Relaxed crystal structures

WMoS4 (P-6m2), relaxed in r2SCAN+rVV10:
{"group": "P-6m2", "cell": {"a": 3.172, "c": 12.453}, "sites": [["Mo", "1c", "1/3", "2/3", 0], ["W", "1f", "2/3", "1/3", 0.5], ["S", "2i", "2/3", "1/3", 0.1249], ["S", "2h", "1/3", "2/3", 0.3746]]}

WMoSe2S2 (P-6m2), relaxed in r2SCAN+rVV10:
{"group": "P-6m2", "cell": {"a": 3.237, "c": 12.786}, "sites": [["Mo", "1c", "1/3", "2/3", 0], ["W", "1f", "2/3", "1/3", 0.5], ["S", "2i", "2/3", "1/3", 0.1201], ["Se", "2h", "1/3", "2/3", 0.3679]]}

TaMo4ReS12 (P-6), relaxed in r2SCAN+rVV10:
{"group": "P-6", "cell": {"a": 5.513, "c": 12.438}, "sites": [["Ta", "1b", 0, 0, 0.5], ["Mo", "1d", "1/3", "2/3", 0.5], ["Re", "1f", "2/3", "1/3", 0.5], ["S", "6l", 0.3418, 0.0033, 0.3746], ["Mo", "3j", 0.3333, 0, 0], ["S", "2g", 0, 0, 0.1249], ["S", "2h", "1/3", "2/3", 0.1248], ["S", "2i", "2/3", "1/3", 0.1247]]}

ScMoB4 (Pbam), relaxed in r2SCAN+rVV10:
{"group": "Pbam", "cell": {"a": 5.908, "b": 11.364, "c": 3.511}, "sites": [["Sc", "4g", 0.1297, 0.1479, 0], ["Mo", "4g", 0.1325, 0.4155, 0], ["B", "4h", 0.2939, 0.3127, 0.5], ["B", "4h", 0.3701, 0.4689, 0.5], ["B", "4h", 0.3834, 0.0499, 0.5], ["B", "4h", 0.4814, 0.1968, 0.5]]}

Mo3Sb5Te2 (I4/mmm), relaxed in r2SCAN+rVV10:
{"group": "I4/mmm", "cell": {"a": 9.558, "c": 9.686}, "sites": [["Mo", "4e", 0, 0, 0.3461], ["Mo", "8i", 0.3429, 0, 0], ["Sb", "4d", 0, 0.5, 0.25], ["Te", "8j", 0.2477, 0.5, 0], ["Sb", "16m", 0.1625, 0.1625, 0.1629]]}

Mo3As5Te2 (I4/mmm), relaxed in r2SCAN+rVV10:
{"group": "I4/mmm", "cell": {"a": 9.164, "c": 8.943}, "sites": [["Mo", "4e", 0, 0, 0.3329], ["Mo", "8i", 0.3375, 0, 0], ["As", "4d", 0, 0.5, 0.25], ["Te", "8j", 0.2473, 0.5, 0], ["As", "16m", 0.1639, 0.1639, 0.1619]]}

WMoS4 (Pmma), relaxed in r2SCAN+rVV10:
{"group": "Pmma", "cell": {"a": 12.45, "b": 3.173, "c": 5.497}, "sites": [["Mo", "2e", 0.25, 0, 0.3319], ["W", "2f", 0.25, 0.5, 0.8342], ["S", "4i", 0.125, 0, 0.6669], ["S", "4j", 0.1248, 0.5, 0.1657]]}

WMoS4 (P-6m2), relaxed in r2SCAN+rVV10:
{"group": "P-6m2", "cell": {"a": 3.172, "c": 37.374}, "sites": [["Mo", "1c", "1/3", "2/3", 0], ["Mo", "2i", "2/3", "1/3", 0.1663], ["W", "2h", "1/3", "2/3", 0.3331], ["W", "1f", "2/3", "1/3", 0.5], ["S", "2i", "2/3", "1/3", 0.0416], ["S", "2h", "1/3", "2/3", 0.1247], ["S", "2h", "1/3", "2/3", 0.2079], ["S", "2i", "2/3", "1/3", 0.2913], ["S", "2i", "2/3", "1/3", 0.3748], ["S", "2h", "1/3", "2/3", 0.4582]]}
